Relaxed structures: Fm-3m TiN(100) on Fm-3m BaO(100)

8 cells of TiN(100) on 5 of BaO(100), with [010] along [01-3]; the film is strained by +3.0% and +3.0% in the plane and −1.0% along its normal. The learned potential PET-MAD placed the film on the substrate, for up to three pairs of terminations. DFT then relaxed up to 6 Å on each side of the interface, with the rest of the substrate held and the rest of the film rigid, and the same atoms of each slab alone.

The interface (35 Ba, 48 N, 35 O and 48 Ti atoms), relaxed in r2SCAN+rVV10:
166
Lattice="3.9007 7.8013 0 -7.8013 3.9007 0 0 0 43.2" pbc="T T F"
Ba -3.901 3.9 6.612
Ba 0 3.9 6.612
Ba -3.901 7.8 6.612
Ba -0.001 7.8 6.612
Ba 3.9 7.8 6.612
O -1.955 1.942 6.75
O -5.856 5.843 6.75
O -1.955 5.843 6.75
O 1.946 5.843 6.75
O -1.955 9.743 6.75
O -0.007 0.004 9.284
Ba -1.947 1.954 9.342
O -3.908 3.905 9.284
O -0.007 3.905 9.284
Ba -5.848 5.855 9.342
Ba -1.947 5.855 9.342
Ba 1.953 5.855 9.342
O -3.908 7.806 9.284
O -0.007 7.806 9.284
Ba -1.947 9.755 9.342
Ba 0 0 12.122
O -1.95 1.95 12.122
Ba -3.901 3.901 12.122
Ba 0 3.901 12.122
O -5.851 5.851 12.122
O -1.95 5.851 12.122
O 1.95 5.851 12.122
Ba -3.901 7.801 12.122
Ba 0 7.801 12.122
O -1.95 9.752 12.122
O 0 0 14.88
Ba -1.95 1.95 14.88
O -3.901 3.901 14.88
O 0 3.901 14.88
Ba -5.851 5.851 14.88
Ba -1.95 5.851 14.88
Ba 1.95 5.851 14.88
O -3.901 7.801 14.88
O 0 7.801 14.88
Ba -1.95 9.752 14.88
Ba 0 0 17.638
O -1.95 1.95 17.638
Ba -3.901 3.901 17.638
Ba 0 3.901 17.638
O -5.851 5.851 17.638
O -1.95 5.851 17.638
O 1.95 5.851 17.638
Ba -3.901 7.801 17.638
Ba 0 7.801 17.638
O -1.95 9.752 17.638
Ba -1.947 1.953 20.384
Ba -1.948 5.823 20.408
Ba 1.957 5.843 20.383
Ba -5.841 5.872 20.407
O 0.12 7.796 20.433
O 3.792 7.801 20.426
Ba -1.944 9.75 20.387
O -3.86 3.847 20.478
O 0.008 3.895 20.456
O -3.928 7.854 20.48
O -1.847 5.725 22.903
O -5.92 5.954 22.907
O -1.936 9.751 22.896
Ba -4.004 3.9 23.22
Ba -7.722 3.962 23.236
Ba -0.063 7.722 23.235
Ba -3.783 7.802 23.218
Ba 0.009 3.885 23.338
O -2.151 1.747 23.845
O 2.197 5.999 23.844
Ti -2.208 1.655 25.79
Ti 2.246 6.082 25.791
N -0.38 0.539 25.994
N -4.353 2.428 26.043
N -1.4 3.442 26.04
N 1.458 4.276 26.036
N 0.434 7.175 25.995
N -3.38 9.181 26.045
N -5.298 5.288 26.092
N -2.442 6.323 26.098
Ti 0.683 2.351 26.278
Ti -6.262 3.326 26.261
Ti -3.417 4.412 26.316
Ti -0.619 5.358 26.286
Ti -4.317 7.208 26.314
Ti -1.475 8.26 26.271
Ti -0.577 0.386 28.149
N -2.388 1.416 28.082
N 2.444 6.294 28.08
Ti -4.261 2.335 28.202
N 0.53 2.381 28.199
Ti -1.448 3.285 28.218
N -6.309 3.353 28.184
N -3.379 4.347 28.227
Ti 1.508 4.42 28.216
N -0.473 5.328 28.204
N -4.365 7.262 28.226
Ti 0.638 7.324 28.156
N -1.435 8.252 28.189
Ti -3.488 9.279 28.2
Ti -5.352 5.285 28.258
Ti -2.399 6.32 28.264
N -0.469 0.436 30.26
Ti -2.408 1.461 30.252
N -4.359 2.378 30.288
Ti 0.537 2.424 30.261
Ti -6.298 3.346 30.252
N -1.425 3.358 30.295
Ti -3.388 4.329 30.277
N 1.477 4.345 30.294
N -5.346 5.309 30.319
Ti -0.483 5.282 30.264
Ti 2.455 6.245 30.251
N -2.406 6.293 30.322
Ti -4.363 7.275 30.277
N 0.521 7.269 30.262
Ti -1.448 8.254 30.256
N -3.391 9.225 30.287
N -2.415 1.41 32.345
N 0.511 2.385 32.345
N -6.315 3.361 32.345
N -3.39 4.336 32.345
N -0.464 5.311 32.345
N 2.461 6.286 32.345
N -4.365 7.261 32.345
N -1.44 8.236 32.345
Ti -0.468 0.435 32.368
Ti -4.369 2.385 32.368
Ti -1.443 3.36 32.368
Ti 1.482 4.335 32.368
Ti -5.344 5.311 32.368
Ti -2.418 6.286 32.368
Ti 0.507 7.261 32.368
Ti -3.393 9.211 32.368
Ti -2.416 1.409 34.432
Ti 0.509 2.384 34.432
Ti -6.317 3.359 34.432
Ti -3.391 4.334 34.432
Ti -0.466 5.309 34.432
Ti 2.46 6.284 34.432
Ti -4.367 7.26 34.432
Ti -1.441 8.235 34.432
N -0.465 0.434 34.452
N -4.365 2.385 34.452
N -1.44 3.36 34.452
N 1.486 4.335 34.452
N -5.341 5.31 34.452
N -2.415 6.285 34.452
N 0.51 7.261 34.452
N -3.39 9.211 34.452
Ti -0.464 0.433 36.404
Ti -4.365 2.383 36.404
Ti -1.439 3.358 36.404
Ti 1.486 4.334 36.404
Ti -5.34 5.309 36.404
Ti -2.414 6.284 36.404
Ti 0.511 7.259 36.404
Ti -3.39 9.21 36.404
N -2.412 1.411 36.558
N 0.513 2.386 36.558
N -6.313 3.361 36.558
N -3.388 4.337 36.558
N -0.462 5.312 36.558
N 2.463 6.287 36.558
N -4.363 7.262 36.558
N -1.437 8.237 36.558

The strained slab of Fm-3m TiN(100) alone (48 N and 48 Ti atoms), relaxed in r2SCAN+rVV10:
96
Lattice="3.9007 7.8013 0 -7.8013 3.9007 0 0 0 24" pbc="T T F"
N -0.439 0.454 6.766
N -4.359 2.383 6.766
N -1.41 3.366 6.766
N 1.492 4.333 6.766
N -5.338 5.322 6.766
N -2.389 6.305 6.766
N 0.512 7.272 6.766
N -3.36 9.217 6.766
Ti -2.398 1.417 6.908
Ti 0.526 2.393 6.925
Ti -6.301 3.368 6.914
Ti -3.374 4.343 6.894
Ti -0.448 5.319 6.914
Ti 2.477 6.295 6.894
Ti -4.349 7.27 6.908
Ti -1.422 8.245 6.925
Ti -0.491 0.387 8.903
N -2.399 1.418 8.862
N 0.527 2.394 8.858
Ti -4.305 2.452 8.903
N -6.299 3.369 8.859
Ti -1.493 3.389 8.903
N -3.374 4.344 8.861
Ti 1.547 4.4 8.903
Ti -5.253 5.301 8.903
N -0.448 5.319 8.859
Ti -2.444 6.237 8.903
N 2.477 6.295 8.86
Ti 0.596 7.25 8.903
N -4.349 7.269 8.862
N -1.423 8.245 8.858
Ti -3.444 9.238 8.903
Ti -2.398 1.418 10.944
Ti -3.373 4.343 10.941
Ti 2.477 6.295 10.942
Ti -4.349 7.27 10.943
N -0.439 0.451 10.982
N -4.358 2.385 10.981
Ti 0.526 2.393 10.96
Ti -6.3 3.369 10.951
N -1.411 3.368 10.981
N 1.493 4.335 10.981
N -5.337 5.32 10.981
Ti -0.447 5.32 10.951
N -2.389 6.303 10.981
N 0.514 7.27 10.982
Ti -1.422 8.245 10.96
N -3.361 9.219 10.981
N -2.396 1.419 13.033
N 0.529 2.394 13.033
N -6.297 3.369 13.033
N -3.372 4.344 13.033
N -0.446 5.319 13.033
N 2.479 6.295 13.033
N -4.347 7.27 13.033
N -1.421 8.245 13.033
Ti -0.45 0.443 13.056
Ti -4.35 2.394 13.056
Ti -1.425 3.369 13.056
Ti 1.501 4.344 13.056
Ti -5.325 5.319 13.056
Ti -2.4 6.294 13.056
Ti 0.526 7.269 13.056
Ti -3.375 9.22 13.056
N -0.447 0.443 15.14
Ti -2.398 1.417 15.12
N -4.347 2.393 15.14
Ti 0.528 2.392 15.12
Ti -6.299 3.367 15.12
N -1.422 3.368 15.14
Ti -3.373 4.343 15.12
N 1.504 4.343 15.14
N -5.322 5.319 15.14
Ti -0.448 5.318 15.12
N -2.397 6.294 15.14
Ti 2.478 6.293 15.12
Ti -4.348 7.268 15.12
N 0.529 7.269 15.14
Ti -1.423 8.243 15.12
N -3.372 9.219 15.14
Ti -0.446 0.441 17.092
Ti -4.346 2.392 17.092
Ti -1.421 3.367 17.092
Ti 1.505 4.342 17.092
Ti -5.322 5.317 17.092
Ti -2.396 6.292 17.092
Ti 0.529 7.268 17.092
Ti -3.371 9.218 17.092
N -2.394 1.419 17.246
N 0.531 2.394 17.246
N -6.295 3.37 17.246
N -3.369 4.345 17.246
N -0.444 5.32 17.246
N 2.482 6.295 17.246
N -4.345 7.27 17.246
N -1.419 8.245 17.246
